Relaxed point defects in Ba2PAgO5 (Pbcm)

Each is one defect in a periodic cell, named by the atoms that it adds and removes. Nearby atoms may have rearranged, and its site needn't be the most stable one. Unless it was free, the lattice is the bulk crystal's, which may come from another functional.

One O vacancy (Ag8Ba16O39P8, charge +2), loosely relaxed in r2SCAN:
71
Lattice="7.0549 -7.5584 0 -7.0549 -7.5584 0 0 0 -11.6401" pbc="T T T"
P 1.411 -13.352 -11.554
P -1.145 -9.462 -11.622
P 1.066 -5.653 -11.597
P -1.33 -1.982 -11.607
O 4.926 -8.253 -11.359
O 2.256 -12.102 -11.262
O 1.961 -4.465 -11.187
O -2.048 -8.315 -11.124
O -0.202 -9.895 -10.485
O 0.114 -5.98 -10.424
O -0.988 -2.546 -10.171
O 1.032 -13.94 -10.144
Ag -4.696 -7.783 -9.222
Ag 4.139 -10.006 -9.118
O 4.513 -5.753 -8.844
Ba 0.88 -11.548 -8.698
Ag -3.031 -11.306 -8.746
Ba -0.605 -7.956 -8.675
Ba 6.263 -7.642 -8.68
Ag 3.072 -7.308 -8.721
Ba 0.829 -3.925 -8.713
O 2.259 -9.262 -8.604
O -4.201 -9.611 -8.529
O 0.172 -5.966 -7.062
O -0.249 -2.168 -7.035
O 0.256 -13.575 -6.939
O -0.308 -9.977 -6.934
O 2.172 -12.113 -6.299
O 4.941 -8.258 -6.263
O 2.049 -4.495 -6.277
O -1.998 -8.283 -6.204
P 1.125 -5.659 -5.877
P 1.226 -13.228 -5.79
Ba 2.414 -9.471 -5.762
Ba -4.603 -9.425 -5.828
Ba 4.615 -5.635 -5.8
P -1.173 -1.847 -5.841
P -1.168 -9.499 -5.743
Ba -2.401 -5.693 -5.636
O 2.004 -6.861 -5.496
O -4.961 -6.861 -5.351
O -2.028 -3.058 -5.426
O -2.117 -10.607 -5.244
O 0.238 -5.295 -4.665
O 0.379 -12.792 -4.577
O -0.212 -9.137 -4.588
O -0.28 -1.444 -4.648
Ag 3.286 -11.363 -2.965
Ag -3.277 -7.636 -3.005
Ba 0.713 -7.313 -2.951
O -2.58 -5.608 -2.976
Ag 3.255 -3.849 -3.009
O -4.512 -9.403 -2.93
O 2.629 -9.349 -2.929
Ag 3.844 -7.601 -2.945
O 4.492 -5.598 -2.938
Ba -0.557 -3.486 -2.941
Ba -0.632 -11.158 -2.836
Ba -6.475 -7.328 -2.847
O -0.273 -9.025 -1.179
O 0.208 -5.297 -1.19
O -0.061 -1.71 -0.782
O 0.147 -13.044 -0.723
O -4.805 -6.85 -0.655
O -2.195 -3.021 -0.694
O -2.027 -10.636 -0.453
O 1.974 -6.836 -0.329
Ba -2.328 -5.706 -0.293
Ba -4.473 -9.537 -0.25
Ba 2.323 -9.449 -0.189
Ba 4.464 -5.667 -0.046

One O vacancy (Ag8Ba16O39P8, charge +1, atomic moments summing to 0.4 μB), loosely relaxed in r2SCAN:
71
Lattice="7.0549 -7.5584 0 -7.0549 -7.5584 0 0 0 -11.6401" pbc="T T T"
Ba -4.493 -9.452 -11.623
P -1.125 -9.493 -11.639
P 1.096 -5.664 -11.622
Ba 4.598 -5.643 -11.623
P -1.336 -2.009 -11.608
O 4.919 -8.274 -11.416
O 2.181 -12.081 -11.236
O 1.982 -4.47 -11.217
O -1.972 -8.313 -11.128
O 0.314 -13.564 -10.465
O -0.18 -9.966 -10.52
O 0.159 -6.008 -10.441
O -0.96 -2.533 -10.167
Ag 4.192 -9.935 -9.084
O -4.418 -9.633 -8.791
Ba 0.969 -11.612 -8.702
Ag -3.142 -11.309 -8.735
Ba -0.426 -7.981 -8.728
Ba 6.464 -7.675 -8.709
Ag -3.831 -7.556 -8.72
Ag 3.171 -7.29 -8.686
O 4.573 -5.738 -8.728
Ba 0.766 -3.985 -8.72
O 2.276 -9.204 -8.613
O -0.27 -10.01 -6.979
O 0.19 -6.013 -7.03
O -0.213 -2.205 -7.021
O 0.307 -13.58 -6.932
O -2.018 -8.321 -6.345
O 4.973 -8.281 -6.27
O 2.044 -4.503 -6.266
O 2.161 -12.101 -6.147
P 1.133 -5.671 -5.853
P -1.173 -9.508 -5.837
Ba 2.43 -9.475 -5.757
Ba -4.623 -9.448 -5.829
Ba 4.631 -5.66 -5.815
P -1.161 -1.884 -5.848
P 1.212 -13.245 -5.73
Ba -2.412 -5.736 -5.667
O 2.023 -6.859 -5.453
O -2.037 -3.092 -5.464
O -2.124 -10.612 -5.337
O -4.977 -6.883 -5.291
O -0.262 -9.085 -4.664
O 0.295 -12.866 -4.554
O 0.237 -5.306 -4.649
O -0.283 -1.503 -4.636
Ag 3.249 -11.412 -2.971
O 2.637 -9.366 -2.96
Ba 0.673 -7.333 -2.951
Ba -0.748 -11.128 -2.92
O -4.514 -9.384 -2.9
Ag -3.276 -7.648 -2.926
Ag 3.829 -7.594 -2.924
O -2.583 -5.638 -2.928
O 4.402 -5.583 -2.903
Ag 3.164 -3.84 -2.907
Ba -0.61 -3.526 -2.915
Ba -6.434 -7.391 -2.826
O 0.306 -12.81 -1.188
O -0.257 -9.072 -1.205
O 0.195 -5.332 -1.191
O -0.072 -1.757 -0.794
O -2.203 -3.074 -0.657
O -2.068 -10.617 -0.465
O -4.981 -6.862 -0.465
O 2.011 -6.837 -0.369
Ba 2.333 -9.473 -0.222
Ba -2.423 -5.74 -0.17
P 1.222 -13.213 -0.018

One Ag vacancy (Ag7Ba16O40P8, charge -1), loosely relaxed in r2SCAN:
71
Lattice="7.0549 -7.5584 0 -7.0549 -7.5584 0 0 0 -11.6401" pbc="T T T"
Ba 2.451 -9.392 -11.577
Ba 4.631 -5.637 -11.619
P -1.153 -1.895 -11.619
Ba -2.45 -5.678 -11.41
O 2.092 -12.036 -11.288
O 2.059 -4.481 -11.256
O -1.998 -8.329 -11.212
O 5.025 -8.246 -11.228
O -0.303 -10.036 -10.474
O 0.266 -6.03 -10.464
O 0.27 -13.521 -10.433
O -0.221 -2.216 -10.435
Ba 1.098 -11.535 -8.73
Ag -3.158 -11.303 -8.73
O -4.464 -9.664 -8.73
O 2.079 -9.038 -8.728
Ba -0.5 -7.929 -8.731
Ag -3.753 -7.722 -8.731
Ba 6.337 -7.709 -8.729
Ag 3.106 -7.278 -8.729
O -2.684 -5.975 -8.729
O 4.512 -5.731 -8.731
Ba 0.714 -4.004 -8.728
O 0.271 -13.521 -7.028
O -0.305 -10.037 -6.986
O 0.266 -6.032 -6.995
O -0.223 -2.216 -7.024
O 2.092 -12.037 -6.171
O -1.999 -8.33 -6.248
O 5.024 -8.246 -6.229
O 2.059 -4.482 -6.204
Ba -2.446 -5.675 -6.051
Ba 2.452 -9.391 -5.881
P 1.165 -13.216 -5.814
P -1.151 -9.533 -5.809
Ba -4.606 -9.448 -5.81
P 1.157 -5.66 -5.795
Ba 4.63 -5.639 -5.843
P -1.154 -1.894 -5.84
O -2.08 -3.072 -5.498
O -5.009 -6.856 -5.421
O 2.066 -6.827 -5.362
O -2.108 -10.628 -5.293
O -0.173 -9.158 -4.673
O 0.239 -12.884 -4.629
O 0.223 -5.305 -4.626
O -0.257 -1.582 -4.625
Ag 3.136 -11.333 -2.908
Ba -0.691 -11.14 -2.909
O -4.414 -9.296 -2.91
O 2.618 -9.289 -2.91
Ag -3.241 -7.511 -2.907
Ag 3.818 -7.536 -2.91
Ba -6.36 -7.383 -2.91
Ba 0.659 -7.359 -2.909
O -2.697 -5.51 -2.907
O 4.436 -5.533 -2.91
Ag 3.21 -3.773 -2.909
Ba -0.831 -3.623 -2.911
O 0.24 -12.884 -1.19
O 0.222 -5.304 -1.193
O -0.257 -1.581 -1.193
O -0.173 -9.159 -1.147
O -2.107 -10.629 -0.525
O 2.066 -6.826 -0.458
O -5.01 -6.858 -0.398
O -2.079 -3.072 -0.321
P 1.166 -13.217 -0.005
P -1.15 -9.532 -0.01
Ba -4.603 -9.444 -0.01
P 1.157 -5.66 -0.024

One Ba vacancy (Ag8Ba15O40P8, charge -2), loosely relaxed in r2SCAN:
71
Lattice="7.0549 -7.5584 0 -7.0549 -7.5584 0 0 0 -11.6401" pbc="T T T"
Ba -2.468 -5.695 -11.611
P 1.163 -5.692 -11.611
Ba 4.684 -5.629 -11.58
P -1.134 -1.883 -11.616
O 2.151 -12.061 -11.478
Ba 2.397 -9.48 -11.463
O 5.028 -8.243 -11.265
O -2.107 -8.287 -11.22
O 2.043 -4.5 -11.185
O -0.216 -9.792 -10.558
O 0.293 -13.533 -10.53
O 0.232 -6.057 -10.436
O -0.187 -2.16 -10.431
Ag 3.428 -11.4 -8.736
Ag -3.185 -11.288 -8.735
O -4.437 -9.573 -8.734
O 2.606 -9.43 -8.732
Ba -0.636 -7.958 -8.737
Ag -3.846 -7.561 -8.734
Ba 6.5 -7.565 -8.734
Ag 3.294 -7.489 -8.734
O -2.747 -5.777 -8.735
O 4.439 -5.747 -8.733
Ba 0.66 -3.978 -8.733
O 0.234 -6.06 -7.034
O -0.187 -2.159 -7.037
O 0.295 -13.528 -6.941
O -0.217 -9.792 -6.914
O 2.045 -4.501 -6.285
O -2.108 -8.29 -6.249
O 5.028 -8.244 -6.205
O 2.152 -12.06 -5.984
Ba 2.4 -9.482 -6.004
Ba -2.465 -5.693 -5.855
P 1.165 -5.693 -5.858
Ba 4.683 -5.631 -5.888
P -1.135 -1.883 -5.853
Ba -4.615 -9.451 -5.815
P -1.173 -9.431 -5.785
P 1.178 -13.214 -5.746
O 2.083 -6.858 -5.459
O -2.023 -3.094 -5.526
O -2.074 -10.614 -5.358
O -5.018 -6.887 -5.339
O 0.265 -5.33 -4.658
O 0.224 -12.896 -4.564
O -0.326 -9.005 -4.567
O -0.24 -1.599 -4.626
Ag 3.194 -11.356 -2.916
Ba -0.706 -11.097 -2.915
O -4.415 -9.36 -2.914
O 2.669 -9.328 -2.911
Ag -3.197 -7.589 -2.914
Ag 3.895 -7.598 -2.913
Ba -6.344 -7.395 -2.912
Ba 0.822 -7.362 -2.915
O -2.63 -5.56 -2.913
O 4.415 -5.557 -2.912
Ag 3.203 -3.819 -2.914
Ba -0.764 -3.626 -2.918
O 0.225 -12.893 -1.265
O -0.33 -9.004 -1.265
O 0.264 -5.327 -1.171
O -0.239 -1.601 -1.203
O -2.076 -10.612 -0.47
O -5.017 -6.886 -0.489
O 2.081 -6.856 -0.371
O -2.023 -3.093 -0.303
P 1.177 -13.214 -0.083
Ba -4.613 -9.447 -0.009
P -1.173 -9.43 -0.045

One P vacancy (Ag8Ba16O40P7, charge -5), relaxed in r2SCAN:
71
Lattice="7.0549 -7.5584 0 -7.0549 -7.5584 0 0 0 -11.6401" pbc="T T T"
P -1.211 -9.402 -11.573
Ba -4.656 -9.315 -11.611
O 4.868 -8.391 -11.286
O 2.095 -4.476 -11.225
O -2.018 -8.247 -10.966
O 2.717 -11.73 -10.609
O -0.204 -9.872 -10.509
O -0.401 -2.388 -10.478
O 0.317 -6.027 -10.445
O -0.204 -13.74 -10.139
Ba 0.79 -11.868 -9.004
Ag -3.138 -3.666 -8.77
Ag -3.278 -11.141 -8.674
O -4.541 -9.432 -8.736
Ba 6.129 -7.881 -8.746
Ba -0.566 -7.803 -8.74
Ag -3.79 -7.461 -8.661
Ba 0.703 -3.966 -8.75
O 2.571 -9.306 -8.588
Ag 3.053 -7.305 -8.642
O -2.459 -5.824 -8.523
O 4.228 -5.597 -8.481
O -0.263 -9.915 -7.089
O 0.286 -5.981 -7.019
O 0.287 -13.76 -6.946
O -0.213 -2.276 -6.884
O 2.112 -12.116 -6.369
O -2.023 -8.28 -6.346
O 4.96 -8.301 -6.181
O 2.083 -4.465 -6.183
P -1.149 -9.473 -5.914
Ba 2.403 -9.519 -5.947
P 1.19 -13.228 -5.822
Ba -2.398 -5.669 -5.821
P 1.204 -5.669 -5.823
Ba 4.689 -5.669 -5.822
Ba -4.652 -9.377 -5.695
P -1.15 -1.866 -5.729
O -2.096 -10.594 -5.46
O 2.082 -6.874 -5.465
O -4.944 -6.781 -5.273
O -2.026 -3.058 -5.297
O -0.211 -9.064 -4.759
O 0.285 -12.695 -4.699
O 0.288 -5.356 -4.626
O -0.263 -1.426 -4.553
O 4.229 -5.735 -3.165
O -4.484 -9.587 -3.056
O -2.46 -5.513 -3.119
Ag 3.265 -11.433 -2.981
Ag 3.778 -7.751 -2.97
Ag 3.053 -4.029 -3.002
Ba -0.923 -11.015 -2.897
O 2.517 -9.461 -2.905
Ag -3.137 -7.67 -2.87
Ba 0.706 -7.372 -2.895
Ba -0.566 -3.537 -2.903
Ba -6.264 -7.028 -2.638
O -0.202 -12.712 -1.502
O -0.397 -8.95 -1.166
O 0.314 -5.315 -1.197
O -0.203 -1.467 -1.135
O -4.337 -7.164 -1.032
O -2.021 -3.088 -0.68
O -2.188 -10.502 -0.36
O 2.098 -6.86 -0.422
P -1.213 -1.935 -0.072
Ba 2.398 -9.579 -0.029
Ba -2.641 -5.668 -0.001
P 1.226 -5.67 -0.002
Ba 4.935 -5.667 -0.001

One P vacancy (Ag8Ba16O40P7, charge -4, atomic moments summing to 0.9 μB), loosely relaxed in r2SCAN:
71
Lattice="7.0549 -7.5584 0 -7.0549 -7.5584 0 0 0 -11.6401" pbc="T T T"
P -1.236 -9.426 -11.576
Ba -4.67 -9.314 -11.603
O 4.856 -8.353 -11.283
O 2.07 -4.483 -11.224
O -2.047 -8.275 -10.979
O 2.67 -11.746 -10.581
O -0.23 -9.885 -10.509
O -0.424 -2.352 -10.471
O -0.085 -13.802 -10.447
O 0.283 -6.025 -10.443
Ba 0.762 -11.833 -9.028
Ba 6.237 -7.813 -8.78
Ba 0.669 -3.977 -8.752
Ag -3.265 -11.187 -8.688
O -4.537 -9.476 -8.693
Ba -0.56 -7.824 -8.732
Ag 3.121 -7.338 -8.67
Ag -3.141 -3.679 -8.736
O 2.548 -9.318 -8.587
Ag -3.761 -7.503 -8.638
O 4.372 -5.641 -8.61
O -2.459 -5.838 -8.518
O -0.273 -9.946 -7.051
O 0.276 -13.733 -6.958
O 0.305 -5.999 -7.014
O -0.222 -2.234 -6.934
O 2.089 -12.11 -6.363
O -2.021 -8.304 -6.308
O 4.959 -8.277 -6.241
O 2.11 -4.474 -6.207
P -1.152 -9.499 -5.875
Ba 2.406 -9.507 -5.925
P 1.179 -13.227 -5.821
Ba -2.394 -5.668 -5.821
P 1.221 -5.668 -5.823
Ba 4.68 -5.667 -5.823
P -1.154 -1.838 -5.769
Ba -4.649 -9.388 -5.718
O -2.094 -10.617 -5.402
O 2.109 -6.863 -5.44
O -4.966 -6.785 -5.279
O -2.025 -3.032 -5.335
O 0.273 -12.722 -4.686
O -0.218 -9.103 -4.711
O 0.308 -5.335 -4.629
O -0.275 -1.393 -4.593
O -4.511 -9.578 -3.056
O -2.459 -5.501 -3.122
Ag 3.291 -11.396 -3.003
O 2.522 -9.42 -2.951
Ag 3.79 -7.708 -2.954
O 4.369 -5.695 -3.034
Ag 3.118 -4 -2.974
Ba -0.82 -11.085 -2.862
Ag -3.143 -7.66 -2.904
Ba 0.671 -7.361 -2.891
Ba -0.562 -3.513 -2.91
Ba -6.295 -7.059 -2.613
O -0.094 -12.657 -1.2
O -0.423 -8.985 -1.173
O 0.28 -5.313 -1.198
O -4.386 -7.149 -1.061
O -0.23 -1.453 -1.135
O -2.049 -3.062 -0.665
O -2.199 -10.54 -0.364
O 2.069 -6.855 -0.421
P -1.237 -1.911 -0.069
Ba 2.385 -9.581 -0.039
Ba -2.671 -5.669 0
P 1.186 -5.669 -0.001
Ba 4.72 -5.668 -0.004

One interstitial O atom (Ag8Ba16O41P8, charge -2), loosely relaxed in r2SCAN:
73
Lattice="7.0549 -7.5584 0 -7.0549 -7.5584 0 0 0 -11.6401" pbc="T T T"
P -1.106 -9.5 -11.608
O 2.067 -12.04 -11.368
O 5.052 -8.29 -11.254
O 2.114 -4.537 -11.263
O -1.935 -8.316 -11.083
Ba -2.503 -5.556 -10.859
O 0.229 -13.552 -10.545
O -0.175 -10.015 -10.498
O -0.08 -2.176 -10.534
O 0.37 -6.147 -10.44
Ba 1.069 -11.764 -8.729
Ag -3.062 -11.475 -8.74
Ag 3.971 -10.332 -8.703
O -4.314 -9.849 -8.732
O 2.229 -9.136 -8.707
Ba -0.329 -8.063 -8.723
Ag -4.116 -7.843 -8.714
Ba 6.51 -7.772 -8.732
Ag 3.237 -7.338 -8.735
O -3.976 -5.896 -8.689
O 4.685 -5.854 -8.748
O -1.735 -4.256 -8.69
Ba 0.726 -4.029 -8.718
O -0.206 -10.028 -6.966
O 0.389 -6.17 -7.002
O 0.198 -13.524 -6.924
O -0.075 -2.161 -6.916
O -1.945 -8.318 -6.36
Ba -2.505 -5.568 -6.424
O 5.064 -8.263 -6.203
O 2.132 -4.538 -6.223
O 2.033 -12.028 -6.06
Ba -4.561 -9.473 -5.795
P -1.115 -9.504 -5.844
Ba 2.467 -9.438 -5.766
P 1.23 -5.71 -5.799
Ba 4.678 -5.666 -5.812
P -1.093 -1.892 -5.795
P 1.133 -13.232 -5.737
O -2.02 -3.08 -5.482
O -5.045 -6.884 -5.39
O -2.07 -10.603 -5.331
O 2.142 -6.854 -5.298
O -0.201 -9.1 -4.664
O 0.289 -5.307 -4.655
O 0.212 -12.919 -4.537
O -0.27 -1.592 -4.528
O -2.687 -5.536 -3.206
Ag 3.12 -11.405 -3.013
Ag -3.176 -7.528 -3.006
Ba -0.724 -11.108 -2.906
O -4.339 -9.327 -2.902
O 2.594 -9.342 -2.906
Ag 3.813 -7.578 -2.914
Ba -6.294 -7.406 -2.902
Ba 0.627 -7.338 -2.914
O 4.409 -5.561 -2.9
Ag 3.201 -3.811 -2.903
Ba -0.847 -3.699 -2.913
O 0.249 -12.896 -1.278
O -0.271 -1.597 -1.28
O -0.213 -9.095 -1.163
O 0.256 -5.334 -1.164
O -2.06 -10.608 -0.461
O -5.004 -6.873 -0.455
O 2.115 -6.87 -0.499
O -2.009 -3.114 -0.333
P 1.166 -13.234 -0.083
Ba 2.479 -9.465 -0.095
Ba -4.55 -9.464 -0.018
P 1.206 -5.715 -0.018
Ba 4.677 -5.678 -0.009
P -1.094 -1.914 -0.018

One interstitial O atom (Ag8Ba16O41P8, charge -1, atomic moments summing to 0.9 μB), loosely relaxed in r2SCAN:
73
Lattice="7.0549 -7.5584 0 -7.0549 -7.5584 0 0 0 -11.6401" pbc="T T T"
P -1.119 -9.499 -11.611
O 2.077 -12.031 -11.367
O 5.036 -8.278 -11.234
Ba -2.455 -5.606 -11.172
O 2.09 -4.523 -11.243
O -1.962 -8.316 -11.098
O 0.282 -13.574 -10.513
O -0.196 -9.998 -10.486
O -0.147 -2.212 -10.486
O 0.364 -6.154 -10.442
Ba 1.037 -11.704 -8.734
Ag -3.122 -11.415 -8.733
Ag 4.013 -10.494 -8.712
O -4.372 -9.757 -8.719
O 2.331 -9.209 -8.711
Ba -0.374 -8.025 -8.719
Ag -3.961 -7.773 -8.718
Ba 6.459 -7.758 -8.731
Ag 3.24 -7.353 -8.732
O -3.818 -5.795 -8.738
O 4.63 -5.805 -8.747
O -1.847 -4.584 -8.707
Ba 0.683 -4.043 -8.72
O 0.258 -13.55 -6.958
O -0.218 -10.015 -6.974
O 0.376 -6.167 -6.999
O -0.143 -2.202 -6.968
O -1.969 -8.322 -6.352
O 5.045 -8.263 -6.225
Ba -2.453 -5.617 -6.165
O 2.114 -4.53 -6.242
O 2.064 -12.031 -6.085
P 1.166 -13.233 -5.754
Ba -4.579 -9.482 -5.791
P -1.126 -9.505 -5.842
Ba 2.454 -9.43 -5.754
P 1.222 -5.704 -5.801
Ba 4.675 -5.659 -5.816
P -1.116 -1.893 -5.816
O -2.038 -3.071 -5.458
O -4.997 -6.873 -5.391
O -2.076 -10.607 -5.333
O 2.137 -6.839 -5.294
O -0.214 -9.093 -4.665
O 0.268 -5.3 -4.665
O 0.229 -12.921 -4.569
O -0.249 -1.572 -4.583
O -2.64 -5.544 -3.116
Ag 3.165 -11.394 -2.975
Ag -3.187 -7.54 -2.961
Ba -0.706 -11.115 -2.907
O -4.367 -9.328 -2.896
O 2.605 -9.341 -2.905
Ag 3.814 -7.569 -2.913
Ba -6.304 -7.398 -2.908
Ba 0.628 -7.334 -2.913
O 4.424 -5.556 -2.905
Ag 3.219 -3.803 -2.904
Ba -0.793 -3.653 -2.912
O 0.246 -12.913 -1.253
O -0.222 -9.09 -1.16
O -0.248 -1.571 -1.229
O 0.224 -5.327 -1.147
O -2.069 -10.61 -0.461
O -4.963 -6.859 -0.454
O 2.113 -6.845 -0.515
O -2.031 -3.088 -0.366
P 1.186 -13.234 -0.073
Ba 2.461 -9.444 -0.091
Ba -4.572 -9.47 -0.025
P 1.198 -5.707 -0.016
Ba 4.669 -5.665 -0.008
P -1.116 -1.903 -0.001

One interstitial Ag atom (Ag9Ba16O40P8, charge +1), loosely relaxed in r2SCAN:
73
Lattice="7.0549 -7.5584 0 -7.0549 -7.5584 0 0 0 -11.6401" pbc="T T T"
O 4.938 -8.326 -11.178
O 2.137 -4.519 -11.187
O 2.165 -12.077 -11.113
O -2.129 -8.326 -11.121
O -0.26 -9.908 -10.574
O 0.233 -6.041 -10.596
O 0.277 -13.605 -10.532
O -0.226 -2.252 -10.497
Ag -3.694 -5.13 -9.481
O 2.228 -9.219 -8.808
Ba -0.434 -7.865 -8.767
Ag 3.204 -7.338 -8.752
Ba 0.639 -4.07 -8.773
Ba 0.532 -11.525 -8.694
Ag -3.255 -11.392 -8.729
O -4.567 -9.728 -8.711
Ba 6.457 -7.758 -8.746
O 4.609 -5.757 -8.749
Ag -3.675 -7.881 -8.62
Ag 4.111 -10.131 -8.439
O -2.448 -6.188 -8.374
O -0.985 -2.589 -7.29
O 0.274 -13.603 -6.997
O 0.319 -6.091 -6.999
O -0.285 -9.837 -6.933
O 2.096 -12.042 -6.302
O 2.083 -4.474 -6.284
O 4.885 -8.258 -6.189
O -2.077 -8.269 -6.15
P -1.374 -1.975 -5.895
P 1.206 -13.207 -5.832
Ba -4.543 -9.467 -5.788
Ba -2.386 -5.654 -5.801
P 1.204 -5.651 -5.825
Ba 4.654 -5.651 -5.806
P -1.181 -9.438 -5.749
Ba 2.299 -9.43 -5.677
O -4.965 -6.824 -5.381
O -2.07 -10.614 -5.302
O 2.121 -6.79 -5.341
O -2.249 -2.99 -5.149
O -0.12 -1.668 -5.068
O 0.271 -5.255 -4.663
O 0.298 -12.806 -4.648
O -0.241 -9.064 -4.583
O -4.543 -9.404 -2.953
Ag -3.262 -7.675 -3.027
Ba -6.393 -7.324 -2.98
O -2.578 -5.646 -2.992
Ba -0.586 -3.455 -2.988
Ag 3.273 -11.402 -2.921
Ba -0.699 -11.093 -2.893
O 2.639 -9.366 -2.875
Ag 3.882 -7.616 -2.894
Ba 0.751 -7.3 -2.937
O 4.492 -5.597 -2.888
Ag 3.208 -3.86 -2.906
O 0.399 -5.204 -1.284
O 0.449 -12.744 -1.227
O -0.382 -8.934 -1.22
O -0.309 -1.445 -1.205
O -2.119 -10.607 -0.515
O -4.91 -6.836 -0.46
O 2.117 -6.833 -0.479
Ba -2.203 -5.83 -0.431
O -2.032 -3.109 -0.448
Ba 2.402 -9.45 -0.067
P 1.234 -5.647 -0.06
P 1.25 -13.234 -0.02
Ba -4.653 -9.456 -0.012
P -1.229 -9.445 -0.034
Ba 4.672 -5.677 -0.03
P -1.184 -1.9 -0.013

One interstitial Ba atom (Ag8Ba17O40P8, charge +2), loosely relaxed in r2SCAN:
73
Lattice="7.0549 -7.5584 0 -7.0549 -7.5584 0 0 0 -11.6401" pbc="T T T"
P 1.16 -5.604 -11.639
P 1.134 -13.223 -11.464
O 4.945 -8.183 -11.277
O 1.976 -11.991 -11.082
O 2.055 -4.455 -11.141
O 0.17 -5.974 -10.519
O -0.204 -2.061 -10.536
O -0.723 -9.631 -10.394
O 0.227 -13.565 -10.252
Ag -2.595 -9.677 -9.388
O 2.392 -9.643 -8.804
Ba 0.311 -3.902 -8.776
Ba 0.45 -11.345 -8.693
Ba 6.013 -7.785 -8.717
Ag 2.931 -7.675 -8.697
Ba -4.522 -7.026 -8.668
O -2.426 -5.594 -8.734
Ag -3.306 -3.702 -8.739
O -4.466 -9.691 -8.568
Ba -0.53 -7.526 -8.608
O 4.177 -6.037 -8.63
Ag 3.328 -4.21 -8.423
O 0.283 -13.605 -7.179
O -0.222 -2.118 -6.954
O -0.174 -9.572 -6.876
O 0.191 -5.854 -6.882
O 2.052 -12.035 -6.39
O -2.21 -8.234 -6.341
O 4.913 -8.26 -6.208
O 2.137 -4.492 -6.133
P 1.178 -13.229 -5.972
Ba 2.433 -9.449 -5.751
P -1.253 -9.324 -5.799
P -1.169 -1.812 -5.776
Ba -4.652 -9.513 -5.674
O -4.938 -6.855 -5.675
Ba 4.6 -5.701 -5.693
P 1.172 -5.612 -5.723
Ba -2.373 -5.624 -5.641
O -2.049 -10.606 -5.496
O 1.999 -6.859 -5.372
O -2.008 -3.035 -5.37
O 0.285 -12.909 -4.767
O -0.292 -1.39 -4.584
O -0.543 -8.884 -4.504
O 0.313 -5.226 -4.507
Ba -0.597 -11.149 -2.957
Ag 3.194 -11.353 -2.902
O -4.451 -9.392 -2.947
O 2.617 -9.349 -2.934
Ag -3.171 -7.64 -2.872
Ag 3.889 -7.62 -2.893
Ba 0.742 -7.305 -2.855
Ba -6.262 -7.243 -2.948
O -2.7 -5.559 -2.886
O 4.508 -5.591 -2.892
Ag 3.266 -3.855 -2.946
Ba -0.718 -3.465 -2.908
O -0.28 -1.365 -1.269
O 0.311 -5.183 -1.214
O 0.26 -12.963 -1.057
O -0.07 -9.203 -1.131
O -2.095 -10.602 -0.643
O -2.016 -2.968 -0.452
O 2.049 -6.796 -0.394
Ba -4.748 -9.518 -0.304
P -1.271 -9.381 -0.208
O -2.188 -8.158 -0.152
Ba -2.403 -5.545 -0.083
P -1.159 -1.75 -0.065
Ba 2.475 -9.43 -0.024
O -4.949 -6.848 -0.04
Ba 4.56 -5.616 -0.015

One interstitial P atom (Ag8Ba16O40P9, charge +3), loosely relaxed in r2SCAN:
73
Lattice="7.0549 -7.5584 0 -7.0549 -7.5584 0 0 0 -11.6401" pbc="T T T"
O 2.063 -12.114 -11.568
P -1.156 -9.554 -11.611
Ba 4.609 -5.677 -11.547
P 0.744 -5.579 -11.435
P -1.1 -2.057 -11.383
O -1.969 -8.321 -11.16
O 1.819 -4.541 -11.201
O -1.921 -3.526 -11.2
O 4.92 -8.552 -11.069
O 1.228 -6.98 -11.148
O 0.252 -13.465 -10.457
O -0.229 -10.022 -10.471
O 0.012 -2.131 -10.355
O -0.417 -5.326 -10.236
P -1.723 -4.353 -9.741
O -2.821 -5.407 -9.589
Ag -3.495 -7.463 -9.08
Ag -2.749 -11.093 -8.753
Ba -0.168 -7.945 -8.784
Ba 1.126 -11.594 -8.731
O -4.079 -9.406 -8.736
Ba 6.524 -7.592 -8.687
Ag 3.25 -7.269 -8.68
O 4.575 -5.645 -8.734
O 2.393 -9.183 -8.641
Ba 1.27 -3.819 -8.555
Ag 4.316 -10.148 -8.441
O 0.396 -5.96 -7.127
O -0.083 -2.144 -7.065
O -0.179 -9.993 -7.045
O 0.34 -13.501 -6.94
O -1.908 -8.295 -6.402
O 5.018 -8.301 -6.386
O 2.228 -12.083 -6.176
O 2.092 -4.474 -6.041
P -1.098 -9.509 -5.905
Ba -4.516 -9.392 -5.861
Ba -2.357 -5.733 -5.899
P -1.105 -1.888 -5.94
P 1.206 -5.719 -5.833
Ba 4.66 -5.659 -5.85
P 1.261 -13.205 -5.741
Ba 2.441 -9.467 -5.72
O -1.981 -3.126 -5.661
O 2.113 -6.896 -5.457
O -2.074 -10.607 -5.44
O -4.948 -6.872 -5.344
O -0.2 -9.135 -4.702
O 0.185 -5.512 -4.698
O -0.318 -1.543 -4.67
O 0.367 -12.82 -4.55
Ag -3.384 -7.647 -3.22
O -2.678 -5.617 -3.231
Ba -0.626 -3.676 -3.142
Ag 3.237 -11.37 -3.025
Ag 3.099 -3.863 -2.966
Ba -0.836 -11.153 -2.934
O -4.558 -9.397 -2.947
Ba -6.572 -7.438 -2.911
Ba 0.623 -7.44 -2.944
O 2.654 -9.36 -2.808
Ag 3.755 -7.565 -2.841
O 4.327 -5.589 -2.845
O 0.02 -12.959 -1.221
O -0.256 -9.196 -1.176
O -0.006 -5.44 -1.105
O -0.563 -1.999 -1.147
Ba -2.728 -6.045 -0.661
O -5.237 -6.975 -0.511
O -2.132 -10.669 -0.396
P 1.043 -13.248 -0.114
Ba -4.585 -9.534 -0.123
Ba 2.313 -9.476 -0.03
